Relaxed structures from a DFT study of the reaction CH3* + H* → CH4(g) (recombinative desorption) at two bonded surface atoms (Ga-CH3 and N-H) on otherwise clean GaN(10-10), strained by +3.0% in its plane

They can include metastable forms and reference structures, such as a clean host or a free molecule. Learned potentials proposed many of the starting structures, and made any amorphous part.

A slab (CGa48H20N48), relaxed in r2SCAN+rVV10 with the first 48 atoms held:
117
Lattice="13.0888 0 0 0 10.6586 0 0 0 22.5" pbc="T T F"
H 0 4.79 6
H 3.272 4.79 6
H 6.544 4.79 6
H 9.817 4.79 6
H 0 10.119 6
H 3.272 10.119 6
H 6.544 10.119 6
H 9.817 10.119 6
H 0 2.355 6.526
H 3.272 2.355 6.526
H 6.544 2.355 6.526
H 9.817 2.355 6.526
H 0 7.684 6.526
H 3.272 7.684 6.526
H 6.544 7.684 6.526
H 9.817 7.684 6.526
Ga 0 0 7.474
Ga 3.272 0 7.474
Ga 6.544 0 7.474
Ga 9.817 0 7.474
N 0 2.008 7.474
N 3.272 2.008 7.474
N 6.544 2.008 7.474
N 9.817 2.008 7.474
Ga 0 5.329 7.474
Ga 3.272 5.329 7.474
Ga 6.544 5.329 7.474
Ga 9.817 5.329 7.474
N 0 7.337 7.474
N 3.272 7.337 7.474
N 6.544 7.337 7.474
N 9.817 7.337 7.474
Ga 1.636 2.665 8.372
Ga 4.908 2.665 8.372
Ga 8.181 2.665 8.372
Ga 11.453 2.665 8.372
N 1.636 4.672 8.372
N 4.908 4.672 8.372
N 8.181 4.672 8.372
N 11.453 4.672 8.372
Ga 1.636 7.994 8.372
Ga 4.908 7.994 8.372
Ga 8.181 7.994 8.372
Ga 11.453 7.994 8.372
N 1.636 10.002 8.372
N 4.908 10.002 8.372
N 8.181 10.002 8.372
N 11.453 10.002 8.372
N 1.643 1.984 10.197
N 4.908 1.974 10.188
N 8.174 1.984 10.197
N 11.453 1.978 10.197
Ga 1.637 5.288 10.208
Ga 4.908 5.3 10.197
Ga 8.18 5.288 10.208
Ga 11.453 5.291 10.212
N 1.637 7.302 10.197
N 4.908 7.309 10.197
N 8.179 7.302 10.197
N 11.453 7.305 10.197
Ga 1.635 10.632 10.207
Ga 4.908 10.626 10.207
Ga 8.181 10.632 10.207
Ga 11.453 10.624 10.209
Ga 0.005 2.674 11.034
Ga 9.811 2.674 11.035
Ga 0 8.008 11.034
Ga 3.269 8.018 11.027
Ga 6.548 8.018 11.027
Ga 9.816 8.008 11.035
Ga 3.298 2.658 11.073
Ga 6.518 2.658 11.073
N 0.003 4.65 11.075
N 3.289 4.645 11.076
N 6.528 4.645 11.076
N 9.813 4.65 11.075
N 0.001 9.98 11.07
N 3.27 9.983 11.066
N 6.547 9.983 11.066
N 9.816 9.98 11.07
N -0.001 1.954 12.938
N 3.283 1.97 12.927
N 6.534 1.97 12.927
N 9.818 1.955 12.938
Ga 3.233 5.288 12.939
Ga 6.583 5.288 12.939
N 0.001 7.28 12.938
N 3.27 7.278 12.933
N 6.547 7.278 12.933
N 9.815 7.28 12.938
Ga 0 5.283 13.001
Ga 9.817 5.283 13
Ga -0.001 10.617 12.995
Ga 3.267 10.64 12.988
Ga 6.549 10.639 12.988
Ga 9.817 10.617 12.995
Ga 1.65 2.794 13.49
Ga 8.166 2.794 13.49
Ga 11.453 2.807 13.497
Ga 1.635 8.144 13.494
Ga 8.181 8.145 13.494
Ga 11.453 8.137 13.497
Ga 4.908 8.151 13.468
N 1.64 4.611 13.714
N 4.908 4.627 13.722
N 8.176 4.611 13.714
N 11.453 4.617 13.712
N 11.453 9.946 13.705
N 1.638 9.951 13.705
N 4.908 9.95 13.68
N 8.179 9.951 13.704
Ga 4.908 2.614 13.907
H 4.908 4.905 14.705
C 4.91 2.159 15.811
H 4.911 1.075 15.934
H 4.028 2.566 16.312
H 5.794 2.566 16.308

A slab (Ga48H16N48), relaxed in r2SCAN+rVV10 with the first 48 atoms held:
112
Lattice="13.0888 0 0 0 10.6586 0 0 0 22.5" pbc="T T F"
H 0 4.79 6
H 3.272 4.79 6
H 6.544 4.79 6
H 9.817 4.79 6
H 0 10.119 6
H 3.272 10.119 6
H 6.544 10.119 6
H 9.817 10.119 6
H 0 2.355 6.526
H 3.272 2.355 6.526
H 6.544 2.355 6.526
H 9.817 2.355 6.526
H 0 7.684 6.526
H 3.272 7.684 6.526
H 6.544 7.684 6.526
H 9.817 7.684 6.526
Ga 0 0 7.474
Ga 3.272 0 7.474
Ga 6.544 0 7.474
Ga 9.817 0 7.474
N 0 2.008 7.474
N 3.272 2.008 7.474
N 6.544 2.008 7.474
N 9.817 2.008 7.474
Ga 0 5.329 7.474
Ga 3.272 5.329 7.474
Ga 6.544 5.329 7.474
Ga 9.817 5.329 7.474
N 0 7.337 7.474
N 3.272 7.337 7.474
N 6.544 7.337 7.474
N 9.817 7.337 7.474
Ga 1.636 2.665 8.372
Ga 4.908 2.665 8.372
Ga 8.181 2.665 8.372
Ga 11.453 2.665 8.372
N 1.636 4.672 8.372
N 4.908 4.672 8.372
N 8.181 4.672 8.372
N 11.453 4.672 8.372
Ga 1.636 7.994 8.372
Ga 4.908 7.994 8.372
Ga 8.181 7.994 8.372
Ga 11.453 7.994 8.372
N 1.636 10.002 8.372
N 4.908 10.002 8.372
N 8.181 10.002 8.372
N 11.453 10.002 8.372
N 1.636 1.977 10.197
N 4.908 1.977 10.197
N 8.181 1.977 10.197
N 11.453 1.977 10.197
Ga 1.636 5.293 10.21
Ga 4.908 5.293 10.21
Ga 8.181 5.293 10.21
Ga 11.453 5.293 10.21
N 1.636 7.306 10.197
N 4.908 7.306 10.197
N 8.181 7.306 10.197
N 11.453 7.306 10.197
Ga 1.636 10.622 10.21
Ga 4.908 10.622 10.21
Ga 8.181 10.622 10.21
Ga 11.453 10.622 10.21
Ga 0 2.678 11.035
Ga 3.272 2.678 11.035
Ga 6.544 2.678 11.035
Ga 9.817 2.678 11.035
Ga 0 8.007 11.035
Ga 3.272 8.007 11.035
Ga 6.544 8.007 11.035
Ga 9.817 8.007 11.035
N 0 4.65 11.071
N 3.272 4.65 11.071
N 6.544 4.65 11.071
N 9.817 4.65 11.071
N 0 9.979 11.071
N 3.272 9.979 11.071
N 6.544 9.979 11.071
N 9.817 9.979 11.071
N 0 1.951 12.938
N 3.272 1.951 12.938
N 6.544 1.951 12.938
N 9.817 1.951 12.938
N 0 7.28 12.938
N 3.272 7.28 12.938
N 6.544 7.28 12.938
N 9.817 7.28 12.938
Ga 0 5.284 12.996
Ga 3.272 5.284 12.996
Ga 6.544 5.284 12.996
Ga 9.817 5.284 12.996
Ga 0 10.613 12.996
Ga 3.272 10.613 12.996
Ga 6.544 10.613 12.996
Ga 9.817 10.613 12.996
Ga 1.636 2.806 13.499
Ga 4.908 2.806 13.499
Ga 8.18 2.806 13.499
Ga 11.453 2.806 13.499
Ga 1.636 8.136 13.499
Ga 4.908 8.136 13.499
Ga 8.181 8.136 13.499
Ga 11.453 8.136 13.499
N 1.636 4.616 13.706
N 4.908 4.616 13.706
N 8.181 4.616 13.706
N 11.453 4.616 13.706
N 1.636 9.945 13.706
N 4.908 9.945 13.706
N 8.181 9.945 13.706
N 11.453 9.945 13.706
